Relaxed structures from a DFT study of EtI adsorbed on TiN(111), with a full layer of NH in the places of the next N

They can include metastable forms and reference structures, such as a clean host or a free molecule. Learned potentials proposed many of the starting structures, and made any amorphous part.

A slab (C2H17IN48O12Ti48), relaxed in r2SCAN+rVV10 with the first 48 atoms held:
128
Lattice="10.3475 0 0 -5.1737 8.9612 0 0 0 31" pbc="T T F"
O 1.725 0 5
O 6.898 0 5
O -0.862 1.494 5
O 4.311 1.494 5
O 1.725 2.987 5
O 6.898 2.987 5
O -0.862 4.481 5
O 4.311 4.481 5
O -3.449 5.974 5
O 1.725 5.974 5
O -0.862 7.468 5
O 4.311 7.468 5
Ti 3.449 0 5.95
Ti 8.623 0 5.95
Ti 0.862 1.494 5.95
Ti 6.036 1.494 5.95
Ti -1.725 2.987 5.95
Ti 3.449 2.987 5.95
Ti 0.862 4.481 5.95
Ti 6.036 4.481 5.95
Ti -1.725 5.974 5.95
Ti 3.449 5.974 5.95
Ti -4.311 7.468 5.95
Ti 0.862 7.468 5.95
N 0 0 7.17
N 5.174 0 7.17
N 2.587 1.494 7.17
N 7.761 1.494 7.17
N 0 2.987 7.17
N 5.174 2.987 7.17
N -2.587 4.481 7.17
N 2.587 4.481 7.17
N 0 5.974 7.17
N 5.174 5.974 7.17
N -2.587 7.468 7.17
N 2.587 7.468 7.17
Ti 1.725 0 8.389
Ti 6.898 0 8.389
Ti -0.862 1.494 8.389
Ti 4.311 1.494 8.389
Ti 1.725 2.987 8.389
Ti 6.898 2.987 8.389
Ti -0.862 4.481 8.389
Ti 4.311 4.481 8.389
Ti -3.449 5.974 8.389
Ti 1.725 5.974 8.389
Ti -0.862 7.468 8.389
Ti 4.311 7.468 8.389
N 3.448 0 9.611
N 8.624 0 9.611
N 0.862 1.493 9.612
N 6.036 1.494 9.609
N -1.724 2.987 9.61
N 3.448 2.987 9.611
N 0.862 4.48 9.611
N 6.036 4.482 9.61
N -1.725 5.975 9.61
N 3.45 5.974 9.61
N -4.312 7.469 9.612
N 0.862 7.468 9.609
Ti 0.002 0.001 10.843
Ti 5.178 0.001 10.831
Ti 2.585 1.493 10.84
Ti 7.76 1.495 10.832
Ti -0.001 2.989 10.838
Ti 5.176 2.989 10.831
Ti -2.586 4.482 10.832
Ti 2.588 4.481 10.834
Ti 0.001 5.975 10.831
Ti 5.173 5.973 10.836
Ti -2.588 7.47 10.838
Ti 2.586 7.467 10.832
N 6.897 0 12.048
N 4.313 1.493 12.046
N -0.862 4.48 12.05
N 4.313 4.482 12.05
N -0.861 7.468 12.047
N 1.723 0.001 12.063
N -0.86 1.495 12.053
N 1.723 2.987 12.054
N 6.898 2.987 12.05
N 1.725 5.975 12.051
N 6.897 5.974 12.052
N 4.313 7.466 12.052
Ti 3.45 0.001 13.284
Ti 8.616 0.005 13.272
Ti 0.869 1.498 13.307
Ti 6.03 1.496 13.284
Ti -1.724 2.985 13.283
Ti 3.454 3 13.271
Ti 0.868 4.485 13.286
Ti 6.039 4.483 13.285
Ti -1.719 5.967 13.272
Ti 3.453 5.985 13.286
Ti -4.304 7.471 13.299
Ti 0.859 7.472 13.284
N 5.173 0.001 14.352
N 10.34 0 14.356
N 2.595 1.5 14.353
N 7.76 1.493 14.354
N -0.001 2.99 14.359
N 5.171 2.986 14.356
N -2.585 4.48 14.355
N 2.589 4.483 14.355
N -0.002 5.975 14.356
N 5.175 5.975 14.361
N -2.58 7.463 14.357
N 2.587 7.471 14.354
H 7.721 1.482 15.368
H 2.725 1.557 15.357
H -0.033 3.01 15.372
H 5.16 2.962 15.37
H 2.597 4.481 15.369
H 7.758 4.47 15.369
H 5.167 5.947 15.376
H -0.01 5.98 15.371
H -2.484 7.366 15.362
H 2.556 7.463 15.369
H 5.038 8.931 15.361
H -0.039 8.955 15.367
H -3.49 8.922 16.347
H 1.39 2.333 17.117
H -0.111 1.427 17.33
C 1.635 0.208 17.405
C 0.928 1.513 17.669
I 3.721 0.286 18.017
H -3.95 8.336 17.971
H 0.922 1.767 18.729

A slab (C2H17IN48O12Ti48), relaxed in r2SCAN+rVV10 with the first 48 atoms held:
128
Lattice="10.3475 0 0 -5.1737 8.9612 0 0 0 31" pbc="T T F"
O 1.725 0 5
O 6.898 0 5
O -0.862 1.494 5
O 4.311 1.494 5
O 1.725 2.987 5
O 6.898 2.987 5
O -0.862 4.481 5
O 4.311 4.481 5
O -3.449 5.974 5
O 1.725 5.974 5
O -0.862 7.468 5
O 4.311 7.468 5
Ti 3.449 0 5.95
Ti 8.623 0 5.95
Ti 0.862 1.494 5.95
Ti 6.036 1.494 5.95
Ti -1.725 2.987 5.95
Ti 3.449 2.987 5.95
Ti 0.862 4.481 5.95
Ti 6.036 4.481 5.95
Ti -1.725 5.974 5.95
Ti 3.449 5.974 5.95
Ti -4.311 7.468 5.95
Ti 0.862 7.468 5.95
N 0 0 7.17
N 5.174 0 7.17
N 2.587 1.494 7.17
N 7.761 1.494 7.17
N 0 2.987 7.17
N 5.174 2.987 7.17
N -2.587 4.481 7.17
N 2.587 4.481 7.17
N 0 5.974 7.17
N 5.174 5.974 7.17
N -2.587 7.468 7.17
N 2.587 7.468 7.17
Ti 1.725 0 8.389
Ti 6.898 0 8.389
Ti -0.862 1.494 8.389
Ti 4.311 1.494 8.389
Ti 1.725 2.987 8.389
Ti 6.898 2.987 8.389
Ti -0.862 4.481 8.389
Ti 4.311 4.481 8.389
Ti -3.449 5.974 8.389
Ti 1.725 5.974 8.389
Ti -0.862 7.468 8.389
Ti 4.311 7.468 8.389
N 3.449 0.001 9.612
N 8.623 0.001 9.611
N 0.863 1.493 9.612
N 6.036 1.494 9.612
N -1.724 2.987 9.61
N 3.449 2.986 9.612
N 0.863 4.48 9.609
N 6.036 4.481 9.61
N -1.725 5.975 9.61
N 3.449 5.975 9.61
N -4.311 7.469 9.611
N 0.862 7.469 9.61
Ti 0 0 10.839
Ti 5.174 0.003 10.838
Ti 2.589 1.492 10.842
Ti 7.763 1.494 10.836
Ti 0 2.99 10.834
Ti 5.176 2.988 10.838
Ti -2.587 4.481 10.83
Ti 2.586 4.483 10.833
Ti 0.001 5.974 10.829
Ti 5.173 5.973 10.834
Ti -2.587 7.469 10.836
Ti 2.588 7.469 10.832
N -0.861 4.479 12.048
N 4.312 4.483 12.05
N -3.45 5.974 12.047
N 1.725 5.974 12.049
N -0.863 7.471 12.048
N 1.727 -0.001 12.058
N 6.899 0.002 12.051
N -0.863 1.494 12.052
N 4.313 1.491 12.059
N 1.724 2.989 12.05
N 6.898 2.986 12.053
N 4.312 7.468 12.052
Ti 3.449 0.003 13.308
Ti 8.618 0.002 13.287
Ti 0.858 1.498 13.283
Ti 6.032 1.496 13.296
Ti -1.726 2.989 13.284
Ti 3.455 2.997 13.278
Ti 0.867 4.483 13.288
Ti 6.045 4.49 13.281
Ti -1.716 5.973 13.267
Ti 3.457 5.98 13.284
Ti -4.306 7.475 13.288
Ti 0.865 7.464 13.272
N 0.001 5.973 14.347
N 10.344 0.002 14.356
N 2.584 1.501 14.35
N 7.759 1.493 14.36
N 0.001 2.988 14.358
N 5.174 2.993 14.355
N -2.584 4.485 14.354
N 2.59 4.481 14.358
N 5.178 5.975 14.358
N -2.584 7.463 14.357
N 2.585 7.468 14.355
N 0 8.956 14.36
H 7.757 1.485 15.375
H 2.56 1.591 15.358
H -0.023 2.994 15.372
H 5.184 3.037 15.368
H -2.573 4.493 15.369
H 2.58 4.497 15.372
H -0.033 5.998 15.361
H 5.174 5.966 15.373
H -2.549 7.31 15.36
H 2.556 7.453 15.369
H 0.045 8.843 15.368
H 5.146 8.949 15.37
H 2.522 0 16.686
H 4.567 1.43 16.829
H 3.189 2.304 17.503
C 3.006 0.184 17.644
C 3.845 1.438 17.646
I -0.957 7.368 17.97
H 2.276 0.155 18.448
H 4.375 1.568 18.589

A slab (C2H17IN48O12Ti48), relaxed in r2SCAN+rVV10 with the first 48 atoms held:
128
Lattice="10.3475 0 0 -5.1737 8.9612 0 0 0 31" pbc="T T F"
O 1.725 0 5
O 6.898 0 5
O -0.862 1.494 5
O 4.311 1.494 5
O 1.725 2.987 5
O 6.898 2.987 5
O -0.862 4.481 5
O 4.311 4.481 5
O -3.449 5.974 5
O 1.725 5.974 5
O -0.862 7.468 5
O 4.311 7.468 5
Ti 3.449 0 5.95
Ti 8.623 0 5.95
Ti 0.862 1.494 5.95
Ti 6.036 1.494 5.95
Ti -1.725 2.987 5.95
Ti 3.449 2.987 5.95
Ti 0.862 4.481 5.95
Ti 6.036 4.481 5.95
Ti -1.725 5.974 5.95
Ti 3.449 5.974 5.95
Ti -4.311 7.468 5.95
Ti 0.862 7.468 5.95
N 0 0 7.17
N 5.174 0 7.17
N 2.587 1.494 7.17
N 7.761 1.494 7.17
N 0 2.987 7.17
N 5.174 2.987 7.17
N -2.587 4.481 7.17
N 2.587 4.481 7.17
N 0 5.974 7.17
N 5.174 5.974 7.17
N -2.587 7.468 7.17
N 2.587 7.468 7.17
Ti 1.725 0 8.389
Ti 6.898 0 8.389
Ti -0.862 1.494 8.389
Ti 4.311 1.494 8.389
Ti 1.725 2.987 8.389
Ti 6.898 2.987 8.389
Ti -0.862 4.481 8.389
Ti 4.311 4.481 8.389
Ti -3.449 5.974 8.389
Ti 1.725 5.974 8.389
Ti -0.862 7.468 8.389
Ti 4.311 7.468 8.389
N 3.449 -0.001 9.61
N 8.623 0 9.609
N 0.862 1.494 9.61
N 6.036 1.494 9.61
N -1.724 2.988 9.611
N 3.449 2.988 9.61
N 0.862 4.482 9.612
N 6.037 4.481 9.611
N -1.724 5.974 9.612
N 3.449 5.974 9.611
N -4.311 7.467 9.61
N 0.862 7.467 9.612
Ti 5.173 0.001 10.834
Ti 2.588 1.494 10.831
Ti 7.759 1.492 10.833
Ti 0 2.99 10.837
Ti 5.172 2.987 10.832
Ti -2.584 4.481 10.84
Ti 2.59 4.482 10.836
Ti 0 5.973 10.843
Ti 5.174 5.976 10.833
Ti -2.588 7.47 10.837
Ti 2.588 7.469 10.834
Ti -5.173 8.96 10.83
N 9.483 1.493 12.046
N 1.726 2.989 12.049
N 6.898 2.986 12.049
N -3.448 8.96 12.049
N 6.899 0.002 12.05
N 4.311 1.494 12.051
N -0.862 4.481 12.062
N 4.31 4.481 12.051
N -3.449 5.976 12.052
N 1.725 5.973 12.053
N -0.864 7.468 12.053
N 4.311 7.468 12.051
Ti 3.455 0.002 13.286
Ti 8.628 0.007 13.285
Ti 0.87 1.488 13.266
Ti 6.043 1.502 13.285
Ti -1.719 2.992 13.29
Ti 3.449 2.987 13.285
Ti 0.861 4.481 13.298
Ti 6.027 4.486 13.272
Ti -1.724 5.978 13.299
Ti 3.444 5.978 13.285
Ti -4.312 7.469 13.286
Ti 0.868 7.479 13.276
N 0.002 0.003 14.354
N 5.176 0.001 14.355
N 2.585 1.492 14.355
N 7.763 1.496 14.355
N 0.003 2.981 14.351
N 5.175 2.99 14.355
N 2.585 4.48 14.361
N 7.753 4.479 14.351
N 0.003 5.981 14.358
N 5.173 5.973 14.356
N -2.588 7.469 14.361
N 2.586 7.47 14.355
H -0.008 0.022 15.369
H 5.181 0.009 15.37
H 2.564 1.481 15.369
H 7.785 1.496 15.37
H 0.049 2.812 15.351
H 5.165 2.971 15.37
H 7.633 4.444 15.355
H 2.593 4.46 15.376
H 5.156 5.97 15.37
H 0.056 6.056 15.368
H -2.617 7.488 15.375
H 2.591 7.481 15.37
H -0.874 4.387 16.341
C -0.985 4.425 17.423
H 7.235 4.818 17.459
H -2.078 6.249 17.509
H -0.058 4.758 17.884
C -2.186 5.221 17.869
I -1.14 2.334 18.002
H -2.277 5.244 18.955

A slab (C2H17IN48O12Ti48), relaxed in rev-vdW-DF2 with the first 48 atoms held:
128
Lattice="10.362 0 0 -5.181 8.9737 0 0 0 31.0434" pbc="T T F"
O 1.727 0 5.007
O 6.908 0 5.007
O -0.863 1.496 5.007
O 4.317 1.496 5.007
O 1.727 2.991 5.007
O 6.908 2.991 5.007
O -0.863 4.487 5.007
O 4.317 4.487 5.007
O -3.454 5.982 5.007
O 1.727 5.982 5.007
O -0.863 7.479 5.007
O 4.317 7.479 5.007
Ti 3.454 0 5.958
Ti 8.635 0 5.958
Ti 0.863 1.496 5.958
Ti 6.045 1.496 5.958
Ti -1.727 2.991 5.958
Ti 3.454 2.991 5.958
Ti 0.863 4.487 5.958
Ti 6.045 4.487 5.958
Ti -1.727 5.982 5.958
Ti 3.454 5.982 5.958
Ti -4.317 7.479 5.958
Ti 0.863 7.479 5.958
N 0 0 7.18
N 5.181 0 7.18
N 2.591 1.496 7.18
N 7.772 1.496 7.18
N 0 2.991 7.18
N 5.181 2.991 7.18
N -2.591 4.487 7.18
N 2.591 4.487 7.18
N 0 5.982 7.18
N 5.181 5.982 7.18
N -2.591 7.479 7.18
N 2.591 7.479 7.18
Ti 1.727 0 8.401
Ti 6.908 0 8.401
Ti -0.863 1.496 8.401
Ti 4.317 1.496 8.401
Ti 1.727 2.991 8.401
Ti 6.908 2.991 8.401
Ti -0.863 4.487 8.401
Ti 4.317 4.487 8.401
Ti -3.454 5.982 8.401
Ti 1.727 5.982 8.401
Ti -0.863 7.479 8.401
Ti 4.317 7.479 8.401
N 3.453 0.001 9.624
N 8.636 0.001 9.624
N 0.864 1.496 9.625
N 6.044 1.496 9.622
N -1.726 2.992 9.624
N 3.454 2.991 9.624
N 0.864 4.487 9.624
N 6.045 4.488 9.623
N -1.727 5.983 9.623
N 3.455 5.983 9.623
N -4.317 7.479 9.625
N 0.864 7.479 9.623
Ti 5.185 0.002 10.848
Ti 7.771 1.498 10.849
Ti 5.184 2.994 10.847
Ti -2.59 4.489 10.848
Ti 2.591 4.489 10.85
Ti 0.001 5.984 10.848
Ti 2.59 7.478 10.849
Ti 0.002 0.001 10.857
Ti 2.589 1.496 10.855
Ti 0 2.994 10.853
Ti 5.181 5.982 10.852
Ti -2.591 7.48 10.853
N 1.726 0.001 12.077
N 6.906 0.001 12.065
N -0.862 1.497 12.069
N 4.319 1.496 12.062
N 1.725 2.992 12.069
N 6.907 2.992 12.067
N -0.863 4.487 12.066
N 4.319 4.489 12.066
N 1.727 5.984 12.067
N 6.907 5.983 12.068
N -0.862 7.479 12.064
N 4.318 7.477 12.068
Ti 3.454 0.001 13.299
Ti 8.628 0.004 13.29
Ti 0.869 1.499 13.32
Ti 6.038 1.498 13.299
Ti 3.459 3.003 13.286
Ti 8.635 2.989 13.297
Ti 0.869 4.491 13.301
Ti 6.047 4.489 13.3
Ti -1.721 5.976 13.289
Ti 3.457 5.992 13.3
Ti -4.312 7.481 13.312
Ti 0.86 7.482 13.299
N 5.179 0.001 14.379
N 10.356 0 14.382
N 2.596 1.502 14.377
N 7.771 1.495 14.38
N -0.001 2.993 14.384
N 5.178 2.991 14.381
N -2.589 4.486 14.381
N 2.593 4.489 14.381
N -0.002 5.983 14.382
N 5.182 5.984 14.387
N -2.585 7.474 14.382
N 2.59 7.481 14.381
H 7.736 1.488 15.404
H 2.716 1.561 15.392
H -0.033 3.012 15.406
H 5.164 2.971 15.405
H 2.603 4.486 15.405
H 7.769 4.476 15.405
H -0.005 5.985 15.406
H 5.173 5.958 15.411
H -2.507 7.388 15.399
H 2.565 7.474 15.405
H 5.07 8.947 15.399
H -0.037 8.973 15.403
H -3.478 8.938 16.496
H 1.241 2.343 17.214
H -0.183 1.317 17.509
C 1.672 0.244 17.556
C 0.865 1.498 17.808
I 3.775 0.515 18.088
H -3.831 8.366 18.165
H 0.872 1.785 18.868

A slab (C2H17IN48O12Ti48), relaxed in vdW-DF2 with the first 48 atoms held:
128
Lattice="10.6041 0 0 -5.3021 9.1834 0 0 0 31.7688" pbc="T T F"
O 1.768 0 5.124
O 7.069 0 5.124
O -0.883 1.531 5.124
O 4.418 1.531 5.124
O 1.768 3.061 5.124
O 7.069 3.061 5.124
O -0.883 4.592 5.124
O 4.418 4.592 5.124
O -3.535 6.122 5.124
O 1.768 6.122 5.124
O -0.883 7.653 5.124
O 4.418 7.653 5.124
Ti 3.534 0 6.098
Ti 8.837 0 6.098
Ti 0.883 1.531 6.098
Ti 6.186 1.531 6.098
Ti -1.768 3.061 6.098
Ti 3.534 3.061 6.098
Ti 0.883 4.592 6.098
Ti 6.186 4.592 6.098
Ti -1.768 6.122 6.098
Ti 3.534 6.122 6.098
Ti -4.418 7.653 6.098
Ti 0.883 7.653 6.098
N 0 0 7.348
N 5.302 0 7.348
N 2.651 1.531 7.348
N 7.953 1.531 7.348
N 0 3.061 7.348
N 5.302 3.061 7.348
N -2.651 4.592 7.348
N 2.651 4.592 7.348
N 0 6.122 7.348
N 5.302 6.122 7.348
N -2.651 7.653 7.348
N 2.651 7.653 7.348
Ti 1.768 0 8.597
Ti 7.069 0 8.597
Ti -0.883 1.531 8.597
Ti 4.418 1.531 8.597
Ti 1.768 3.061 8.597
Ti 7.069 3.061 8.597
Ti -0.883 4.592 8.597
Ti 4.418 4.592 8.597
Ti -3.535 6.122 8.597
Ti 1.768 6.122 8.597
Ti -0.883 7.653 8.597
Ti 4.418 7.653 8.597
N 3.534 0 9.848
N 8.837 0 9.848
N 0.884 1.53 9.849
N 6.186 1.531 9.847
N -1.767 3.061 9.847
N 3.534 3.061 9.847
N 0.884 4.591 9.847
N 6.186 4.593 9.847
N -1.767 6.123 9.847
N 3.535 6.123 9.847
N -4.418 7.654 9.849
N 0.884 7.653 9.847
Ti 0.002 0.001 11.109
Ti 5.306 0.002 11.101
Ti 2.65 1.531 11.105
Ti 7.953 1.532 11.101
Ti 0 3.064 11.106
Ti 5.305 3.063 11.1
Ti -2.651 4.594 11.101
Ti 2.652 4.593 11.101
Ti 0.001 6.124 11.1
Ti 5.302 6.122 11.104
Ti -2.651 7.654 11.105
Ti 2.651 7.652 11.102
N 7.069 0 12.345
N -0.883 1.531 12.348
N 4.42 1.53 12.341
N 1.766 3.062 12.347
N 7.069 3.061 12.346
N -0.883 4.592 12.345
N 4.419 4.593 12.345
N 1.767 6.123 12.346
N 7.069 6.122 12.346
N -0.882 7.653 12.343
N 4.419 7.652 12.347
N 1.767 0 12.353
Ti 3.535 0.001 13.613
Ti 8.832 0.004 13.608
Ti 0.889 1.534 13.629
Ti 6.181 1.533 13.616
Ti -1.767 3.059 13.613
Ti 3.539 3.071 13.602
Ti 0.889 4.595 13.617
Ti 6.189 4.594 13.617
Ti -1.762 6.117 13.606
Ti 3.538 6.131 13.616
Ti -4.413 7.655 13.623
Ti 0.882 7.657 13.616
N 5.3 0 14.692
N 10.601 0 14.697
N 2.656 1.535 14.688
N 7.952 1.53 14.695
N 0 3.062 14.697
N 5.3 3.06 14.694
N -2.65 4.591 14.694
N 2.653 4.592 14.694
N -0.001 6.122 14.695
N 5.303 6.122 14.699
N -2.647 7.649 14.694
N 2.651 7.654 14.695
H 5.277 0.002 15.712
H 7.931 1.526 15.714
H 2.74 1.579 15.702
H 5.284 3.045 15.714
H -0.024 3.077 15.716
H 2.662 4.588 15.714
H 7.952 4.585 15.714
H -0.005 6.126 15.715
H 5.296 6.104 15.719
H -2.596 7.59 15.71
H 2.635 7.651 15.714
H 5.239 9.167 15.713
H -3.495 9.095 17.04
H 1.219 2.317 17.569
H -0.128 1.249 17.982
C 1.781 0.276 18.062
C 0.907 1.51 18.235
I 3.935 0.705 18.517
H -3.769 8.656 18.749
H 0.924 1.877 19.261
